Relaxed structures: P4/nmm LiOH(001) on P4/nmm BiOF(001)

5 cells of LiOH(001) on 4 of BiOF(001), with [2-10] along [100]; the film is strained by −4.8% and −4.8% in the plane and +4.1% along its normal. The learned potential PET-MAD placed the film on the substrate, for up to three pairs of terminations. DFT then relaxed up to 6 Å on each side of the interface, with the rest of the substrate held and the rest of the film rigid, and the same atoms of each slab alone.

The interface (24 Bi, 24 F, 50 H, 50 Li and 74 O atoms), relaxed in r2SCAN+rVV10:
222
Lattice="7.4578 0 0 0 7.4578 0 0 0 51.84" pbc="T T F"
F 2.001 0.173 6.569
F 5.73 0.173 6.569
F 2.001 3.902 6.569
F 5.73 3.902 6.569
Bi 3.627 1.746 7.393
Bi 7.356 1.746 7.393
Bi 3.627 5.475 7.393
Bi 7.356 5.475 7.393
O 1.844 1.847 8.701
O 5.573 1.847 8.701
O 3.713 3.707 8.7
O 7.442 3.707 8.7
O 1.844 5.576 8.701
O 5.573 5.576 8.701
O 3.713 7.436 8.7
O 7.442 7.436 8.7
Bi 1.819 3.669 9.989
Bi 5.548 3.669 9.989
Bi 1.819 7.398 9.989
Bi 5.548 7.398 9.989
F 0.049 1.938 10.862
F 3.778 1.938 10.862
F 0.049 5.666 10.862
F 3.778 5.666 10.862
F 1.864 0 12.742
F 5.593 0 12.742
F 1.864 3.729 12.742
F 5.593 3.729 12.742
Bi 0 1.864 13.592
Bi 3.729 1.864 13.592
Bi 0 5.593 13.592
Bi 3.729 5.593 13.592
O 0 0 14.889
O 3.729 0 14.889
O 1.864 1.864 14.889
O 5.593 1.864 14.889
O 0 3.729 14.889
O 3.729 3.729 14.889
O 1.864 5.593 14.889
O 5.593 5.593 14.889
Bi 1.864 0 16.187
Bi 5.593 0 16.187
Bi 1.864 3.729 16.187
Bi 5.593 3.729 16.187
F 0 1.864 17.037
F 3.729 1.864 17.037
F 0 5.593 17.037
F 3.729 5.593 17.037
F 5.599 0.132 18.924
F 5.585 3.622 18.929
F 1.865 3.852 18.924
F 1.853 7.327 18.924
Bi 3.787 1.866 19.78
Bi 7.412 1.857 19.779
Bi 0.061 5.59 19.773
Bi 3.685 5.589 19.77
O 3.743 0.003 21.049
O 1.86 1.865 21.029
O 5.601 5.589 21.038
O 5.6 1.877 21.105
O 3.736 3.732 21.081
O 7.457 3.721 21.089
O 1.87 5.578 21.079
O 0.001 7.456 21.061
Bi 5.602 3.794 22.346
Bi 1.886 0.033 22.354
Bi 1.874 3.654 22.367
Bi 5.605 7.386 22.369
F 3.484 1.866 23.08
F 7.278 5.625 23.118
F 3.912 5.672 23.071
F 0.236 1.805 23.194
H 4.222 1.855 24.641
H 3.393 5.055 24.607
H 0.026 2.812 24.746
H 6.496 5.978 24.718
H 1.065 0.854 24.848
O 4.567 1.812 25.54
O 3.078 4.751 25.466
O 6.062 6.231 25.541
O 1.491 0.395 25.578
O 0.064 3.219 25.617
Li 5.278 0.281 26.336
Li 1.599 4.021 26.332
Li 2.293 6.287 26.312
Li 3.823 3.31 26.438
Li 3.041 1.097 26.467
Li 6 2.51 26.501
Li 6.803 4.727 26.504
Li 4.564 5.508 26.455
Li 0.047 7.005 26.55
Li 0.787 1.82 26.756
O 0.871 5.497 27.316
O 3.775 7.013 27.278
O 6.695 1.008 27.438
O 2.35 2.603 27.407
O 5.291 4.031 27.402
H 3.771 7.017 28.238
H 0.977 5.449 28.269
H 6.536 0.945 28.383
H 2.414 2.722 28.357
H 5.26 4.008 28.36
H 1.525 0.303 28.892
H 4.494 1.787 28.892
H 0.032 3.268 28.892
H 3.074 4.803 28.892
H 6.046 6.214 28.893
O 1.547 0.292 29.851
O 4.53 1.784 29.851
O 0.056 3.275 29.851
O 3.039 4.767 29.851
O 6.022 6.258 29.851
Li 5.275 0.291 30.76
Li 3.038 1.038 30.762
Li 0.8 1.783 30.76
Li 6.021 2.529 30.762
Li 3.783 3.274 30.76
Li 1.547 4.021 30.762
Li 6.766 4.766 30.76
Li 4.53 5.513 30.762
Li 2.292 6.258 30.76
Li 0.055 7.004 30.762
O 6.766 1.038 31.671
O 2.291 2.529 31.671
O 5.274 4.021 31.671
O 0.8 5.512 31.671
O 3.783 7.004 31.671
H 6.768 1.041 32.634
H 2.293 2.532 32.634
H 5.276 4.024 32.634
H 0.802 5.516 32.634
H 3.785 7.007 32.634
H 1.548 0.293 33.142
H 4.531 1.785 33.142
H 0.057 3.276 33.142
H 3.04 4.768 33.142
H 6.023 6.26 33.142
O 1.547 0.292 34.105
O 4.53 1.784 34.105
O 0.056 3.275 34.105
O 3.039 4.767 34.105
O 6.022 6.258 34.105
Li 5.275 0.291 35.014
Li 3.038 1.038 35.016
Li 0.8 1.783 35.014
Li 6.021 2.529 35.016
Li 3.783 3.274 35.014
Li 1.547 4.021 35.016
Li 6.766 4.766 35.014
Li 4.53 5.513 35.016
Li 2.292 6.258 35.014
Li 0.055 7.004 35.016
O 6.766 1.038 35.925
O 2.291 2.529 35.925
O 5.274 4.021 35.925
O 0.8 5.512 35.925
O 3.783 7.004 35.925
H 6.768 1.041 36.888
H 2.293 2.532 36.888
H 5.276 4.024 36.888
H 0.802 5.516 36.888
H 3.785 7.007 36.888
H 1.548 0.293 37.396
H 4.531 1.785 37.396
H 0.057 3.276 37.396
H 3.04 4.768 37.396
H 6.023 6.26 37.396
O 1.547 0.292 38.359
O 4.53 1.784 38.359
O 0.056 3.275 38.359
O 3.039 4.767 38.359
O 6.022 6.258 38.359
Li 5.275 0.291 39.267
Li 3.038 1.038 39.269
Li 0.8 1.783 39.267
Li 6.021 2.529 39.269
Li 3.783 3.274 39.267
Li 1.547 4.021 39.269
Li 6.766 4.766 39.267
Li 4.53 5.513 39.269
Li 2.292 6.258 39.267
Li 0.055 7.004 39.269
O 6.766 1.038 40.178
O 2.291 2.529 40.178
O 5.274 4.021 40.178
O 0.8 5.512 40.178
O 3.783 7.004 40.178
H 6.762 1.038 41.138
H 2.288 2.53 41.138
H 5.271 4.021 41.138
H 0.796 5.513 41.138
H 3.779 7.005 41.138
H 1.543 0.293 41.641
H 4.527 1.784 41.641
H 0.052 3.276 41.641
H 3.035 4.767 41.641
H 6.018 6.259 41.641
O 1.555 0.296 42.6
O 4.538 1.788 42.6
O 0.064 3.279 42.6
O 3.047 4.771 42.6
O 6.03 6.262 42.6
Li 5.28 0.295 43.509
Li 3.045 1.042 43.511
Li 0.805 1.787 43.509
Li 6.028 2.534 43.511
Li 3.788 3.278 43.509
Li 1.553 4.025 43.511
Li 6.771 4.77 43.509
Li 4.536 5.517 43.511
Li 2.297 6.261 43.509
Li 0.061 7.008 43.511
O 6.772 1.041 44.414
O 2.298 2.533 44.414
O 5.281 4.024 44.414
O 0.806 5.516 44.414
O 3.789 7.008 44.414
H 6.772 1.036 45.368
H 2.297 2.528 45.368
H 5.28 4.019 45.368
H 0.806 5.511 45.368
H 3.789 7.003 45.368

The strained slab of P4/nmm LiOH(001) alone (50 H, 50 Li and 50 O atoms), relaxed in r2SCAN+rVV10:
150
Lattice="7.4578 0 0 0 7.4578 0 0 0 34.56" pbc="T T F"
H 1.548 0.287 6.924
H 4.531 1.779 6.924
H 0.056 3.271 6.924
H 3.039 4.762 6.924
H 6.023 6.254 6.924
O 1.548 0.291 7.879
O 4.531 1.782 7.879
O 0.056 3.274 7.879
O 3.039 4.765 7.879
O 6.022 6.257 7.879
Li 5.276 0.291 8.782
Li 3.039 1.037 8.784
Li 0.802 1.782 8.782
Li 6.022 2.529 8.784
Li 3.785 3.274 8.782
Li 1.547 4.02 8.784
Li 6.768 4.766 8.782
Li 4.53 5.512 8.784
Li 2.293 6.257 8.782
Li 0.056 7.003 8.784
O 6.769 1.037 9.692
O 2.294 2.529 9.692
O 5.277 4.02 9.692
O 0.803 5.512 9.692
O 3.786 7.003 9.692
H 6.761 1.035 10.651
H 2.286 2.527 10.651
H 5.269 4.018 10.651
H 0.794 5.51 10.651
H 3.777 7.002 10.651
H 1.546 0.292 11.16
H 4.529 1.783 11.16
H 0.054 3.275 11.16
H 3.038 4.767 11.16
H 6.021 6.258 11.16
O 1.549 0.29 12.119
O 4.532 1.782 12.119
O 0.058 3.273 12.119
O 3.041 4.765 12.119
O 6.024 6.256 12.119
Li 5.277 0.289 13.027
Li 3.04 1.036 13.029
Li 0.802 1.781 13.027
Li 6.023 2.527 13.029
Li 3.785 3.272 13.027
Li 1.548 4.019 13.029
Li 6.768 4.764 13.027
Li 4.532 5.511 13.029
Li 2.293 6.256 13.027
Li 0.057 7.002 13.029
O 6.768 1.036 13.938
O 2.293 2.527 13.938
O 5.276 4.019 13.938
O 0.802 5.51 13.938
O 3.785 7.002 13.938
H 6.77 1.039 14.902
H 2.295 2.53 14.902
H 5.278 4.022 14.902
H 0.803 5.514 14.902
H 3.787 7.005 14.902
H 1.55 0.291 15.409
H 4.533 1.783 15.409
H 0.059 3.275 15.409
H 3.042 4.766 15.409
H 6.025 6.258 15.409
O 1.549 0.29 16.373
O 4.532 1.782 16.373
O 0.058 3.273 16.373
O 3.041 4.765 16.373
O 6.024 6.256 16.373
Li 5.277 0.289 17.281
Li 3.04 1.036 17.283
Li 0.802 1.781 17.281
Li 6.023 2.527 17.283
Li 3.785 3.272 17.281
Li 1.548 4.019 17.283
Li 6.768 4.764 17.281
Li 4.532 5.511 17.283
Li 2.293 6.256 17.281
Li 0.057 7.002 17.283
O 6.768 1.036 18.192
O 2.293 2.527 18.192
O 5.276 4.019 18.192
O 0.802 5.51 18.192
O 3.785 7.002 18.192
H 6.77 1.039 19.155
H 2.295 2.53 19.155
H 5.278 4.022 19.155
H 0.803 5.514 19.155
H 3.787 7.005 19.155
H 1.55 0.291 19.663
H 4.533 1.783 19.663
H 0.059 3.275 19.663
H 3.042 4.766 19.663
H 6.025 6.258 19.663
O 1.549 0.29 20.627
O 4.532 1.782 20.627
O 0.058 3.273 20.627
O 3.041 4.765 20.627
O 6.024 6.256 20.627
Li 5.277 0.289 21.535
Li 3.04 1.036 21.537
Li 0.802 1.781 21.535
Li 6.023 2.527 21.537
Li 3.785 3.272 21.535
Li 1.548 4.019 21.537
Li 6.768 4.764 21.535
Li 4.532 5.511 21.537
Li 2.293 6.256 21.535
Li 0.057 7.002 21.537
O 6.768 1.036 22.446
O 2.293 2.527 22.446
O 5.276 4.019 22.446
O 0.802 5.51 22.446
O 3.785 7.002 22.446
H 6.764 1.036 23.405
H 2.289 2.528 23.405
H 5.272 4.019 23.405
H 0.798 5.511 23.405
H 3.781 7.003 23.405
H 1.545 0.291 23.909
H 4.528 1.782 23.909
H 0.054 3.274 23.909
H 3.037 4.766 23.909
H 6.02 6.257 23.909
O 1.557 0.294 24.868
O 4.54 1.786 24.868
O 0.065 3.277 24.868
O 3.049 4.769 24.868
O 6.032 6.261 24.868
Li 5.282 0.293 25.776
Li 3.046 1.04 25.778
Li 0.807 1.785 25.776
Li 6.029 2.532 25.778
Li 3.79 3.276 25.776
Li 1.555 4.023 25.778
Li 6.773 4.768 25.776
Li 4.538 5.515 25.778
Li 2.299 6.26 25.776
Li 0.063 7.006 25.778
O 6.774 1.039 26.681
O 2.3 2.531 26.681
O 5.283 4.022 26.681
O 0.808 5.514 26.681
O 3.791 7.006 26.681
H 6.774 1.034 27.636
H 2.299 2.526 27.636
H 5.282 4.017 27.636
H 0.807 5.509 27.636
H 3.791 7.001 27.636
